Relaxed surfaces of VSe2 (Pnnm)

Miller indices refer to the conventional cell with roughly a = 5.2 Å, b = 6.3 Å, c = 3.7 Å. A slab's termination, or an adsorbate's site, needn't be the most stable one. Unless it was free, the lattice is the bulk crystal's, which may come from another functional.

A (120) slab (40 Se and 20 V atoms), relaxed in r2SCAN+rVV10:
60
Lattice="7.439 0 0 -3.7195 12.1107 0 0 0 27.9458" pbc="T T F"
Se 0.004 2.408 7.736
Se 3.76 5.598 8.353
Se -1.894 8.658 8.441
Se -0.002 5.609 8.465
Se 1.929 8.648 8.455
V 1.885 3.89 8.734
V 5.484 3.936 8.73
Se 3.77 2.098 8.799
Se -1.789 11.113 8.763
Se 1.756 11.101 8.782
V -0.018 0.39 8.997
V 0.003 7.664 9.837
V 3.73 7.647 9.903
Se 3.721 1.172 11.103
Se -0.019 1.136 11.228
Se 1.862 4.2 11.189
Se 5.591 4.213 11.185
V -1.871 11.484 11.282
V 1.863 11.481 11.286
Se -1.838 6.707 11.438
Se 1.861 6.711 11.434
Se -0.014 9.727 11.443
Se 3.723 9.703 11.463
V 3.719 3.232 12.643
V -0.005 3.246 12.669
Se -0.002 8.826 13.788
Se 3.719 8.819 13.793
Se -1.842 11.868 13.82
Se 1.839 11.858 13.816
V -1.856 7.064 13.977
V 1.864 7.061 13.971
Se 1.878 2.258 14.127
Se 5.558 2.267 14.13
Se -0.001 5.306 14.154
Se 3.718 5.299 14.159
V 0 10.893 15.303
V 3.715 10.879 15.277
Se 0.003 4.422 16.484
Se 3.706 4.398 16.504
Se -1.859 7.414 16.513
Se 1.881 7.418 16.51
Se -0.02 0.878 16.719
V 1.849 2.641 16.664
V 5.583 2.644 16.66
Se 3.721 0.842 16.843
Se -1.857 9.925 16.757
Se 1.871 9.912 16.762
V 0.01 6.479 18.045
V 3.723 6.461 18.11
V -0.019 1.625 18.951
Se 0.051 12.028 19.147
Se 1.93 3.012 19.183
Se 5.474 3.024 19.164
V -1.834 10.235 19.213
V 1.765 10.19 19.217
Se 1.826 5.467 19.505
Se 5.649 5.477 19.492
Se 3.718 8.516 19.481
Se 0.041 8.527 19.594
Se 3.725 11.717 20.21

A (120) slab (40 Se and 20 V atoms), relaxed in r2SCAN+rVV10 with the first 24 atoms held:
60
Lattice="7.439 0 0 -3.7195 12.1107 0 0 0 26.774" pbc="T T F"
V 0.002 10.896 11.463
V 3.722 10.896 11.463
Se -0.001 4.385 12.634
Se 3.718 4.385 12.634
Se -1.861 7.427 12.656
Se 1.859 7.427 12.656
V 1.862 2.62 12.801
V 5.581 2.62 12.801
Se -1.861 9.924 12.946
Se 1.859 9.924 12.946
Se -0.001 0.854 12.968
Se 3.718 0.854 12.968
V 0.002 6.454 14.14
V 3.722 6.454 14.14
Se 1.859 2.985 15.334
Se 5.578 2.985 15.334
Se -0.001 12.054 15.311
Se 3.718 12.054 15.311
V -1.858 10.289 15.478
V 1.862 10.289 15.478
Se 1.859 5.482 15.623
Se 5.578 5.482 15.623
Se -0.001 8.523 15.645
Se 3.718 8.523 15.645
Se 0.018 1.172 7.117
Se 3.738 1.172 7.117
Se 1.836 4.231 7.277
Se 5.556 4.231 7.277
Se 0.015 9.858 7.616
Se 3.734 9.858 7.616
V -1.881 11.66 7.619
V 1.839 11.66 7.619
Se -1.803 6.565 7.698
Se 1.917 6.565 7.698
V -0.002 3.187 8.754
V 3.718 3.187 8.754
Se -0.015 8.852 9.877
Se 3.705 8.852 9.877
V -1.88 7.038 10.071
V 1.839 7.038 10.071
Se -1.849 11.893 10.053
Se 1.87 11.893 10.053
Se 1.862 2.264 10.276
Se 5.582 2.264 10.276
Se -0.021 5.273 10.311
Se 3.699 5.273 10.311
V -0.004 2.003 16.87
V 3.715 2.003 16.87
V -0.07 9.106 17.92
V 3.649 9.106 17.92
V 1.942 5.746 18.117
V 5.662 5.746 18.117
Se -1.908 10.662 18.062
Se 1.812 10.662 18.062
Se 1.884 1.181 18.32
Se 5.603 1.181 18.32
Se -0.001 4.064 18.361
Se 3.719 4.064 18.361
Se 0.118 7.164 19.227
Se 3.837 7.164 19.227

A (110) slab (24 Se and 12 V atoms), relaxed in r2SCAN+rVV10:
36
Lattice="7.439 0 0 0 8.1228 0 0 0 25.9845" pbc="T T F"
Se 1.862 5.588 7.506
Se 5.581 5.588 7.506
Se 0.002 2.288 8.187
Se 3.722 2.288 8.187
V 0.021 4.727 8.86
V 3.741 4.727 8.86
V 1.831 0.81 9.062
V 5.55 0.81 9.062
Se 3.703 7.226 9.761
Se 7.422 7.226 9.761
Se 1.866 4.363 10.706
Se 5.586 4.363 10.706
Se 1.871 1.933 11.289
Se 5.591 1.933 11.289
Se 3.718 7.177 12.266
Se 7.438 7.177 12.266
V 0.006 1.5 12.992
V 3.725 1.5 12.992
V 1.859 5.562 12.992
V 5.579 5.562 12.992
Se 3.718 3.947 13.718
Se 7.438 3.947 13.718
Se 1.871 1.068 14.695
Se 5.591 1.068 14.695
Se 1.866 6.761 15.279
Se 5.586 6.761 15.279
Se 3.703 3.897 16.223
Se 7.422 3.897 16.223
V 1.831 2.191 16.922
V 5.55 2.191 16.922
V 0.021 6.396 17.124
V 3.741 6.396 17.124
Se 0.002 0.713 17.798
Se 3.722 0.713 17.798
Se 1.862 5.535 18.479
Se 5.581 5.535 18.479

A (210) slab (40 Se and 20 V atoms), relaxed in r2SCAN+rVV10 with the first 22 atoms held:
60
Lattice="7.439 0 0 -3.7195 13.5362 0 0 0 26.5203" pbc="T T F"
Se 1.859 5.872 11.446
Se 5.578 5.872 11.446
Se -0.001 0.572 12.055
Se 3.718 0.572 12.055
Se -0.001 8.991 12.086
Se 3.718 8.991 12.086
V 0.002 11.549 12.07
V 3.722 11.549 12.07
Se 1.859 3.69 12.695
Se 5.578 3.69 12.695
V -1.858 7.668 13.268
V 1.862 7.668 13.268
Se -1.861 11.647 13.841
Se 1.859 11.647 13.841
Se -0.001 6.346 14.45
Se 3.718 6.346 14.45
Se -0.001 1.229 14.481
Se 3.718 1.229 14.481
V 0.002 3.788 14.466
V 3.722 3.788 14.466
Se -1.861 9.465 15.09
Se 1.859 9.465 15.09
Se 0.024 10.576 7.195
Se 3.744 10.576 7.195
Se 1.845 6.6 7.959
Se 5.564 6.6 7.959
V -1.914 9.289 8.492
V 1.806 9.289 8.492
Se 1.87 0.39 8.691
Se 5.589 0.39 8.691
V 0.007 12.253 8.92
V 3.726 12.253 8.92
V 0.006 5.782 9.564
V 3.725 5.782 9.564
Se 0.019 3.35 9.658
Se 3.738 3.35 9.658
Se -0.033 8.267 9.823
Se 3.687 8.267 9.823
Se -1.859 11.118 10.265
Se 1.861 11.118 10.265
V 1.809 1.986 10.76
V 5.529 1.986 10.76
V -1.879 13.451 15.759
V 1.84 13.451 15.759
Se 1.872 3.817 16.294
Se 5.592 3.817 16.294
Se 0.015 7.03 16.799
Se 3.735 7.03 16.799
Se 0.001 12.112 16.828
Se 3.721 12.112 16.828
V -0.069 9.644 16.977
V 3.651 9.644 16.977
Se 1.93 1.641 17.399
Se 5.649 1.641 17.399
V 1.877 5.639 18.018
V 5.596 5.639 18.018
Se -1.856 9.33 18.52
Se 1.863 9.33 18.52
Se 0.003 5.17 19.446
Se 3.723 5.17 19.446

A (100) slab (16 Se and 8 V atoms), relaxed in r2SCAN+rVV10:
24
Lattice="7.439 0 0 -3.7195 6.2517 0 0 0 25.5357" pbc="T T F"
Se 1.874 0.08 7.599
Se 5.593 0.08 7.599
V 0.01 5.857 9.073
V 3.729 5.857 9.073
Se 0.018 3.601 9.632
Se 3.737 3.601 9.632
Se 1.857 0.634 10.535
Se 5.576 0.634 10.535
V 1.84 3.108 11.382
V 5.559 3.108 11.382
Se -1.876 5.443 12.556
Se 1.843 5.443 12.556
Se -0.017 2.317 12.98
Se 3.703 2.317 12.98
V -0.02 6.233 14.154
V 3.7 6.233 14.154
Se -0.003 3.759 15.001
Se 3.717 3.759 15.001
Se 1.877 0.475 15.904
Se 5.597 0.475 15.904
V 1.869 2.731 16.462
V 5.589 2.731 16.462
Se 0.014 3.206 17.936
Se 3.734 3.206 17.936

A (210) slab (80 Se and 40 V atoms, net moment 2 μB), relaxed in r2SCAN+rVV10 with the first 44 atoms held:
120
Lattice="14.8779 0 0 -3.7195 13.5362 0 0 0 26.536" pbc="T T F"
Se 1.859 5.872 11.446
Se 5.578 5.872 11.446
Se 9.298 5.872 11.446
Se 13.017 5.872 11.446
Se -0.001 0.572 12.055
Se 3.718 0.572 12.055
Se 7.438 0.572 12.055
Se 11.157 0.572 12.055
Se -0.001 8.991 12.086
Se 3.718 8.991 12.086
Se 7.438 8.991 12.086
Se 11.157 8.991 12.086
V 0.002 11.549 12.07
V 3.722 11.549 12.07
V 7.441 11.549 12.07
V 11.161 11.549 12.07
Se 1.859 3.69 12.695
Se 5.578 3.69 12.695
Se 9.298 3.69 12.695
Se 13.017 3.69 12.695
V -1.858 7.668 13.268
V 1.862 7.668 13.268
V 5.581 7.668 13.268
V 9.301 7.668 13.268
Se -1.861 11.647 13.841
Se 1.859 11.647 13.841
Se 5.578 11.647 13.841
Se 9.298 11.647 13.841
Se -0.001 6.346 14.45
Se 3.718 6.346 14.45
Se 7.438 6.346 14.45
Se 11.157 6.346 14.45
Se -0.001 1.229 14.481
Se 3.718 1.229 14.481
Se 7.438 1.229 14.481
Se 11.157 1.229 14.481
V 0.002 3.788 14.466
V 3.722 3.788 14.466
V 7.441 3.788 14.466
V 11.161 3.788 14.466
Se -1.861 9.465 15.09
Se 1.859 9.465 15.09
Se 5.578 9.465 15.09
Se 9.298 9.465 15.09
Se 11.468 9.348 7.015
Se 7.509 9.711 7.002
Se 0.098 10.779 7.244
Se 3.674 10.763 7.309
Se 12.94 5.827 7.909
Se 5.634 6.042 7.892
Se 1.848 6.638 7.959
Se 9.281 6.245 8.11
Se 5.552 0.66 8.424
V 9.322 8.761 8.365
V 5.582 9.682 8.435
V 1.867 9.248 8.48
V -1.679 9.745 8.523
Se 2.034 0.503 8.921
Se 9.342 0.126 9.033
V 0.117 12.506 9.04
V 3.402 12.539 9.077
Se 13.237 0.063 9.192
V 7.216 5.737 9.528
V 11.366 5.714 9.539
V 0.034 5.699 9.614
V 3.698 5.774 9.626
Se 11.136 3.198 9.701
Se 0 3.275 9.66
Se 7.51 3.296 9.657
Se -0.087 8.261 9.731
Se 3.857 8.312 9.748
Se 3.717 3.368 9.751
Se 7.314 8.28 9.783
Se 11.369 8.315 9.758
Se 9.322 11.433 10.238
Se 5.652 11.48 10.212
Se 1.826 11.108 10.322
Se -1.846 11.302 10.3
V 5.564 1.934 10.76
V 12.98 1.869 10.777
V 1.844 1.964 10.779
V 9.207 1.985 10.813
V 1.857 13.391 15.718
V 9.269 13.369 15.742
V 5.547 13.474 15.748
V -1.874 13.364 15.818
Se 13.037 4.04 16.236
Se 1.815 4.128 16.181
Se 5.648 3.872 16.336
Se 9.319 3.903 16.304
Se 11.174 11.988 16.743
Se 11.387 6.987 16.786
Se 3.743 7.063 16.834
Se 7.269 7.056 16.754
Se 7.395 12.052 16.829
Se -0.023 7.065 16.864
V 0.093 9.649 16.929
V 3.675 9.636 16.939
Se 0.066 12.096 16.898
Se 3.697 12.124 16.867
V 7.211 9.626 16.993
V 11.391 9.572 17.007
Se 9.439 1.717 17.344
Se 5.63 1.69 17.512
V 0.079 2.809 17.504
V 3.418 2.802 17.501
Se 13.179 1.262 17.649
V 13.242 5.571 18.021
V 1.842 5.823 18.038
Se 1.829 1.136 18.11
V 5.504 5.677 18.097
V 9.31 6.585 18.159
Se 9.284 9.093 18.41
Se 1.869 9.043 18.569
Se 5.596 9.308 18.626
Se -1.89 9.504 18.624
Se 3.707 4.485 19.298
Se 0.026 4.448 19.355
Se 7.455 5.707 19.519
Se 11.479 5.99 19.5
